Relaxed surfaces of ZrGe (Pnma)

Miller indices refer to the conventional cell with roughly a = 7.0 Å, b = 3.9 Å, c = 5.3 Å. A slab's termination, or an adsorbate's site, needn't be the most stable one. Unless it was free, the lattice is the bulk crystal's, which may come from another functional.

A (210) slab (16 Ge and 16 Zr atoms), relaxed in LDA:
32
Lattice="5.3271 0 0 0 10.3989 0 0 0 23.5619" pbc="T T F"
Ge 4.505 4.727 7.398
Ge 3.486 9.927 7.398
Zr 3.352 2.178 7.813
Zr 4.639 7.377 7.813
Ge 0.764 2.824 8.003
Ge 1.9 8.023 8.003
Zr 0.695 0.088 8.262
Zr 1.968 5.287 8.262
Ge 4.58 1.834 10.133
Ge 3.411 7.034 10.133
Zr 4.632 4.554 10.196
Zr 3.359 9.754 10.196
Zr 1.974 2.449 10.701
Zr 0.689 7.649 10.701
Ge 1.822 5.16 10.924
Ge 0.841 10.36 10.924
Ge 3.505 4.2 12.638
Ge 4.486 9.4 12.638
Zr 4.638 1.712 12.861
Zr 3.353 6.912 12.861
Ge 1.916 2.327 13.429
Zr 0.696 4.807 13.366
Ge 0.748 7.526 13.429
Zr 1.968 10.006 13.366
Zr 3.359 4.074 15.3
Zr 4.632 9.273 15.3
Ge 3.428 1.337 15.559
Ge 4.563 6.537 15.559
Zr 0.689 1.984 15.749
Zr 1.975 7.183 15.749
Ge 0.822 4.634 16.164
Ge 1.841 9.833 16.164

A (001) slab (12 Ge and 12 Zr atoms), relaxed in LDA:
24
Lattice="3.8557 0 0 0 6.9764 0 0 0 29.5837" pbc="T T F"
Ge 0.964 6.734 7.586
Zr 2.892 4.922 7.686
Ge 0.964 3.128 8.394
Zr 2.892 1.215 8.809
Zr 0.964 5.709 10.192
Ge 2.892 3.805 10.271
Ge 2.892 0.322 11.34
Zr 0.964 2.252 11.379
Zr 2.892 4.737 12.835
Ge 0.964 6.658 12.956
Ge 0.964 3.16 13.952
Zr 2.892 1.248 14.092
Zr 0.964 5.728 15.491
Ge 2.892 3.816 15.631
Ge 2.892 0.318 16.628
Zr 0.964 2.239 16.748
Zr 2.892 4.725 18.205
Ge 0.964 6.655 18.244
Ge 0.964 3.172 19.313
Zr 2.892 1.267 19.391
Zr 0.964 5.762 20.775
Ge 2.892 3.848 21.189
Zr 0.964 2.055 21.898
Ge 2.892 0.242 21.998

A (211) slab (20 Ge and 20 Zr atoms), relaxed in LDA:
40
Lattice="6.576 0 0 -2.0546 9.3645 0 0 0 25.5412" pbc="T T F"
Ge 1.274 2.576 7.576
Zr 0.07 0.072 7.736
Ge 4.434 6.719 7.989
Ge 0.222 7.69 7.981
Ge 5.375 2.554 8.232
Zr 3.289 4.216 8.234
Zr 3.209 0.838 8.311
Zr 0.013 4.976 8.751
Zr 2.274 7.414 9.773
Ge 5.505 0.501 10.056
Zr 1.001 2.23 10.387
Ge 4.543 5.637 10.401
Ge 2.046 4.765 10.474
Zr -1.036 8.158 10.506
Ge 3.067 0.551 10.937
Zr 4.322 2.982 10.99
Zr 0.009 5.33 12.144
Ge 1.229 7.749 12.306
Zr 5.339 0.142 12.747
Ge 2.276 3.542 12.747
Ge -0.222 2.686 12.795
Zr 3.291 6.085 12.794
Ge -1.229 7.843 13.235
Zr 2.045 0.898 13.397
Zr 4.308 3.246 14.551
Ge -1.012 5.676 14.604
Zr 1.036 7.434 15.035
Ge 4.088 0.591 15.141
Ge 0.009 1.463 15.067
Zr 1.054 3.998 15.155
Ge 3.126 5.727 15.486
Zr 4.302 8.178 15.768
Zr 2.041 1.251 16.791
Zr -1.154 5.39 17.23
Zr 5.341 2.012 17.308
Ge 3.256 3.673 17.31
Ge -0.222 7.902 17.56
Ge 2.142 8.873 17.552
Zr 1.985 6.156 17.805
Ge 0.781 3.651 17.965

A (111) slab (16 Ge and 16 Zr atoms), relaxed in LDA:
32
Lattice="6.576 0 0 2.2607 7.6437 0 0 0 26.1193" pbc="T T F"
Ge 6.531 4.568 7.646
Ge 3.301 0.535 8.283
Zr 5.323 2.255 8.409
Zr 2.023 3.106 8.737
Ge 0.844 0.655 8.886
Zr 4.38 5.714 9.008
Zr 7.545 6.61 9.369
Ge 6.562 4.208 10.108
Ge 4.082 3.415 10.403
Zr 3.057 0.965 11.055
Ge 3.262 6.857 11.187
Zr 6.368 1.845 11.428
Zr 2.047 4.483 11.807
Ge 7.396 7.163 12.031
Zr 5.32 5.394 12.22
Ge 4.321 2.936 12.911
Ge 1.843 2.141 13.209
Zr 3.105 7.326 13.899
Ge 7.604 5.557 14.089
Zr 4.117 0.594 14.313
Zr 6.371 3.231 14.691
Ge 5.162 5.864 14.932
Zr 3.106 4.111 15.064
Ge 2.081 1.662 15.717
Ge 6.178 0.869 16.011
Zr 7.456 6.111 16.75
Zr 4.044 7.007 17.111
Ge 5.319 4.422 17.234
Zr 4.141 1.971 17.382
Zr 0.84 2.822 17.711
Ge 2.863 4.542 17.837
Ge 6.209 0.509 18.473

A (103) slab (24 Ge and 24 Zr atoms), relaxed in LDA:
48
Lattice="3.8557 0 0 0 21.5966 0 0 0 25.0827" pbc="T T F"
Zr 0.964 20.538 7.793
Ge 2.892 18.744 8.042
Ge 2.892 0.891 8.079
Zr 0.964 2.781 8.123
Ge 0.964 7.204 8.243
Ge 0.964 11.053 8.189
Zr 2.892 5.392 8.78
Zr 2.892 8.957 8.962
Zr 0.964 13.722 9.246
Ge 2.892 15.637 9.546
Ge 2.892 11.832 9.633
Zr 0.964 17.599 9.562
Ge 0.964 0.621 10.092
Ge 0.964 4.233 10.312
Zr 2.892 20.34 10.362
Zr 2.892 2.37 10.786
Zr 0.964 7.031 11.014
Zr 0.964 10.698 11.212
Ge 0.964 15.371 11.55
Ge 2.892 5.218 11.693
Ge 2.892 8.845 11.658
Ge 0.964 19.039 11.833
Zr 2.892 13.478 11.861
Zr 2.892 17.153 12.27
Zr 0.964 0.31 12.813
Zr 0.964 3.986 13.222
Ge 2.892 20.021 13.25
Ge 0.964 8.618 13.424
Ge 0.964 12.246 13.39
Ge 2.892 2.093 13.533
Zr 2.892 6.766 13.871
Zr 2.892 10.433 14.069
Zr 0.964 15.094 14.297
Zr 0.964 18.72 14.721
Ge 2.892 13.23 14.77
Ge 2.892 16.842 14.991
Ge 0.964 5.632 15.449
Ge 0.964 1.827 15.537
Zr 2.892 21.461 15.521
Zr 2.892 3.742 15.836
Zr 0.964 8.507 16.121
Zr 0.964 12.072 16.303
Ge 2.892 10.26 16.84
Ge 2.892 6.411 16.894
Zr 2.892 14.683 16.96
Ge 0.964 16.573 17.004
Ge 0.964 20.316 17.04
Zr 2.892 18.522 17.289

A (122) slab (28 Ge and 28 Zr atoms), relaxed in LDA:
56
Lattice="6.576 0 0 2.2607 14.2982 0 0 0 25.9285" pbc="T T F"
Zr 0.996 4.128 7.819
Ge 5.568 2.451 7.911
Zr 4.258 4.983 8.023
Ge 2.203 13.139 8.043
Ge 3.088 2.643 8.472
Ge 2.251 6.51 8.767
Zr 4.362 0.206 9.156
Zr 7.551 11.043 9.245
Zr 0.965 1.172 9.327
Ge 6.379 5.961 9.258
Zr 4.306 11.991 9.396
Ge 5.523 9.358 9.451
Ge 3.11 9.698 10.118
Zr 5.319 3.5 10.516
Ge 2.238 13.277 10.531
Zr 4.264 7.092 10.553
Zr 2.041 4.422 10.686
Zr 7.571 8.069 10.789
Ge 3.263 1.801 11.044
Ge 6.355 12.567 11.005
Ge 0.823 2.28 11.8
Ge 6.559 5.789 11.904
Zr 5.325 10.326 12.123
Zr 4.306 13.895 12.132
Zr 5.324 0.579 12.343
Zr 2.066 11.261 12.339
Ge 4.097 5.07 12.375
Ge 3.267 8.627 12.578
Ge 7.418 9.067 13.351
Zr 3.1 2.817 13.585
Zr 2.043 6.434 13.589
Ge 6.588 12.624 13.554
Zr 6.379 3.799 13.797
Zr 5.36 7.368 13.806
Ge 4.126 11.905 14.025
Ge 1.025 1.116 14.129
Ge 5.162 1.595 14.885
Ge 4.331 5.128 14.923
Zr 3.115 9.626 15.139
Zr 8.645 13.272 15.243
Ge 1.871 4.418 15.397
Zr 6.421 10.603 15.376
Zr 5.366 14.195 15.413
Ge 7.575 7.997 15.81
Zr 6.38 5.703 16.532
Ge 5.162 8.337 16.478
Zr 0.883 2.224 16.601
Zr 3.134 6.651 16.684
Ge 4.307 11.733 16.671
Zr 4.063 3.191 16.772
Ge 1.859 11.184 17.161
Ge 5.337 0.753 17.456
Ge 1.906 4.556 17.885
Zr 6.427 12.711 17.905
Ge 2.856 0.946 18.017
Zr 3.114 13.566 18.109

A (010) slab (12 Ge and 12 Zr atoms), relaxed in LDA:
24
Lattice="5.3271 0 0 0 6.9764 0 0 0 24.6393" pbc="T T F"
Ge 3.226 0.274 7.415
Ge 4.765 3.762 7.415
Zr 0.579 1.197 7.69
Zr 2.084 4.685 7.69
Zr 3.341 2.238 9.39
Zr 4.65 5.726 9.39
Ge 0.8 3.156 9.463
Ge 1.864 6.644 9.463
Ge 3.468 0.323 11.345
Ge 4.523 3.811 11.345
Zr 0.689 1.235 11.377
Zr 1.975 4.723 11.377
Zr 3.352 2.253 13.263
Ge 0.804 3.165 13.294
Zr 4.638 5.742 13.263
Ge 1.859 6.653 13.294
Ge 3.463 0.333 15.176
Zr 0.677 1.25 15.249
Ge 4.527 3.821 15.176
Zr 1.986 4.738 15.249
Zr 3.243 2.291 16.95
Zr 4.748 5.78 16.95
Ge 0.562 3.214 17.225
Ge 2.101 6.703 17.225

A (102) slab (20 Ge and 20 Zr atoms), relaxed in LDA:
40
Lattice="3.8557 0 0 0 14.9352 0 0 0 26.2369" pbc="T T F"
Ge 0.964 13.154 7.376
Ge 0.964 9.327 7.742
Zr 0.964 4.805 8.048
Zr 0.964 0.957 8.171
Ge 2.892 2.93 8.193
Zr 2.892 11.141 8.308
Zr 2.892 7.553 8.408
Ge 2.892 14.067 8.744
Ge 0.964 6.522 10.03
Ge 0.964 2.844 10.242
Zr 0.964 13.103 10.424
Zr 0.964 9.415 10.511
Zr 2.892 4.693 10.711
Zr 2.892 0.998 10.797
Ge 2.892 11.29 11.002
Ge 2.892 7.652 11.297
Ge 0.964 14.885 12.472
Ge 0.964 11.265 12.796
Zr 0.964 6.598 12.922
Zr 0.964 2.885 12.963
Zr 2.892 9.42 13.315
Zr 2.892 13.133 13.274
Ge 2.892 4.753 13.441
Ge 2.892 1.133 13.764
Ge 0.964 8.366 14.94
Ge 0.964 4.728 15.235
Zr 0.964 0.085 15.44
Zr 0.964 11.325 15.526
Zr 2.892 6.603 15.726
Zr 2.892 2.915 15.813
Ge 2.892 13.174 15.995
Ge 2.892 9.496 16.207
Ge 0.964 1.95 17.493
Zr 0.964 8.465 17.829
Zr 0.964 4.876 17.929
Ge 0.964 13.088 18.044
Zr 2.892 0.125 18.066
Zr 2.892 11.213 18.189
Ge 2.892 6.691 18.495
Ge 2.892 2.864 18.861

A (103) slab (24 Ge and 24 Zr atoms), relaxed in LDA:
48
Lattice="3.8557 0 0 0 21.5966 0 0 0 25.3054" pbc="T T F"
Ge 0.964 0.598 7.465
Ge 0.964 4.423 7.491
Zr 2.892 20.457 8.006
Zr 2.892 2.309 8.233
Zr 0.964 7.036 8.607
Ge 2.892 8.992 8.911
Ge 2.892 5.144 8.957
Zr 0.964 10.876 9.003
Ge 0.964 18.884 9.148
Ge 0.964 15.315 9.2
Zr 2.892 13.496 9.706
Zr 2.892 17.081 9.954
Zr 0.964 0.24 10.232
Zr 0.964 3.957 10.509
Ge 2.892 20.006 10.786
Ge 2.892 2.077 10.908
Ge 0.964 8.66 10.928
Zr 2.892 6.769 11.178
Ge 0.964 12.305 11.216
Zr 2.892 10.421 11.636
Zr 0.964 15.108 11.98
Zr 0.964 18.796 12.248
Ge 2.892 13.269 12.609
Ge 2.892 16.917 12.647
Ge 0.964 1.86 12.659
Ge 0.964 5.509 12.696
Zr 2.892 21.578 13.057
Zr 2.892 3.67 13.326
Zr 0.964 8.357 13.669
Ge 2.892 6.473 14.089
Zr 0.964 12.009 14.127
Ge 2.892 10.118 14.377
Ge 0.964 16.7 14.397
Ge 0.964 20.368 14.52
Zr 2.892 14.82 14.796
Zr 2.892 18.538 15.073
Zr 0.964 1.696 15.352
Zr 0.964 5.281 15.599
Ge 2.892 3.462 16.106
Ge 2.892 21.491 16.158
Zr 2.892 7.901 16.302
Ge 0.964 13.633 16.348
Ge 0.964 9.785 16.394
Zr 2.892 11.742 16.698
Zr 0.964 16.469 17.072
Zr 0.964 19.917 17.299
Ge 2.892 14.354 17.814
Ge 2.892 18.18 17.84

A (203) slab (28 Ge and 28 Zr atoms), relaxed in LDA:
56
Lattice="3.8557 0 0 0 23.485 0 0 0 26.203" pbc="T T F"
Ge 0.964 13.587 7.697
Zr 0.964 20.082 7.744
Ge 2.892 18.277 7.785
Zr 0.964 16.413 8.164
Ge 0.964 9.865 8.515
Zr 2.892 11.718 8.877
Ge 2.892 14.649 8.947
Ge 0.964 22.366 9.026
Zr 0.964 5.507 9.228
Zr 2.892 8.199 9.384
Ge 2.892 3.649 9.489
Zr 0.964 1.683 9.625
Ge 0.964 18.525 10.01
Zr 2.892 20.447 10.167
Ge 2.892 23.412 10.361
Zr 0.964 13.883 10.731
Zr 2.892 16.747 10.75
Ge 0.964 7.356 11.103
Zr 0.964 10.263 11.264
Ge 2.892 12.165 11.541
Ge 0.964 3.747 11.558
Zr 2.892 5.609 11.905
Zr 0.964 22.59 12.106
Zr 2.892 1.967 12.201
Ge 2.892 8.607 12.258
Ge 0.964 15.91 12.535
Zr 0.964 18.89 12.661
Ge 2.892 20.818 12.882
Ge 0.964 12.334 13.321
Zr 2.892 14.262 13.542
Ge 2.892 17.241 13.668
Ge 0.964 1.059 13.945
Zr 0.964 7.7 14.002
Zr 2.892 10.562 14.097
Zr 0.964 4.058 14.298
Ge 2.892 5.919 14.645
Ge 0.964 20.987 14.662
Zr 2.892 22.888 14.939
Ge 2.892 2.31 15.1
Zr 0.964 16.404 15.453
Zr 2.892 19.269 15.472
Ge 0.964 9.739 15.842
Zr 0.964 12.704 16.036
Ge 2.892 14.627 16.193
Zr 2.892 7.984 16.578
Ge 0.964 6.018 16.714
Zr 0.964 1.467 16.819
Zr 2.892 4.16 16.975
Ge 2.892 10.786 17.177
Ge 0.964 18.503 17.256
Zr 0.964 21.434 17.326
Ge 2.892 23.287 17.688
Zr 2.892 16.739 18.039
Ge 0.964 14.874 18.418
Zr 2.892 13.07 18.459
Ge 2.892 19.565 18.506

A (312) slab (28 Ge and 28 Zr atoms), relaxed in LDA:
56
Lattice="9.3725 0 0 0.1446 9.5861 0 0 0 26.1058" pbc="T T F"
Zr 0.489 1.839 7.79
Zr 2.866 6.636 7.828
Ge 1.95 4.064 7.851
Ge 4.546 8.851 8.077
Ge 2.024 9.242 8.128
Ge 4.443 4.421 8.462
Zr 3.396 1.863 9.041
Zr 5.742 6.682 9.129
Zr 6.491 0.393 9.271
Ge 7.872 2.725 9.264
Zr 9.073 5.153 9.27
Ge 8.136 7.851 9.705
Ge 1.242 7.315 9.769
Ge 1.199 2.94 10.217
Zr 0.253 0.423 10.509
Zr 2.699 5.164 10.627
Zr 5.819 3.707 10.711
Zr 3.481 8.532 10.695
Ge 4.859 1.178 11.186
Ge 7.446 5.825 11.317
Ge 4.926 6.433 11.639
Ge 7.433 1.461 11.746
Zr 6.63 8.519 12.124
Zr 8.89 3.697 12.185
Zr 2.658 2.207 12.339
Zr 0.295 7.044 12.295
Ge 1.816 9.28 12.738
Ge 4.303 4.277 12.915
Ge 1.752 4.943 13.191
Ge 4.384 9.526 13.368
Zr 5.761 2.175 13.81
Zr 3.398 7.012 13.767
Zr 6.538 5.523 13.921
Zr 8.798 0.701 13.982
Ge 7.995 7.759 14.36
Ge 1.13 2.787 14.467
Ge 7.982 3.394 14.789
Ge 1.196 8.042 14.92
Zr 2.575 0.687 15.411
Zr 0.237 5.512 15.395
Zr 3.356 4.055 15.478
Zr 5.803 8.796 15.597
Ge 4.857 6.28 15.889
Ge 4.813 1.904 16.337
Ge 7.293 1.368 16.401
Zr 6.355 4.067 16.836
Ge 7.556 6.494 16.841
Zr 8.937 8.826 16.835
Zr 0.313 2.538 16.977
Zr 2.659 7.356 17.065
Ge 1.613 4.798 17.644
Ge 1.509 0.368 18.029
Ge 4.176 9.564 17.978
Zr 3.189 2.584 18.278
Ge 4.105 5.155 18.254
Zr 5.567 7.381 18.316

A (112) slab (20 Ge and 20 Zr atoms), relaxed in LDA:
40
Lattice="7.971 0 0 -3.7302 8.5983 0 0 0 24.1543" pbc="T T F"
Ge 0.85 1.876 7.731
Zr 6.491 3.292 7.742
Ge 2.46 6.047 7.703
Zr 3.565 1.396 7.75
Ge -2.264 8.048 7.775
Ge 3.984 4.006 7.952
Zr 6.71 0.074 8.371
Zr -0.092 6.627 8.383
Zr 1.739 3.89 9.518
Zr 4.801 6.111 9.558
Ge 4.442 0.073 9.846
Ge -0.479 2.028 10.048
Ge -0.87 4.637 9.958
Ge 2.187 6.522 10.182
Zr 1.804 0.601 10.339
Zr 4.856 2.731 10.368
Zr 6.667 0.077 11.718
Zr -0.11 6.596 11.685
Ge 2.557 2.724 11.849
Ge 5.611 4.695 12.098
Ge -2.724 7.247 12.056
Ge 4.06 0.62 12.305
Zr -0.05 3.267 12.437
Zr 2.997 5.345 12.47
Zr 1.76 0.612 13.786
Zr 4.812 2.743 13.815
Ge 0.699 5.42 13.972
Ge 7.095 1.316 14.107
Ge 3.756 7.305 14.197
Ge 2.175 3.27 14.309
Zr -1.915 5.831 14.596
Zr 1.148 8.052 14.636
Zr -0.094 3.269 15.784
Zr 2.978 5.315 15.771
Ge -1.097 7.936 16.203
Zr 0.125 0.051 16.412
Ge 5.767 1.467 16.423
Zr 3.052 1.947 16.404
Ge 5.151 3.894 16.379
Ge 0.426 5.894 16.451
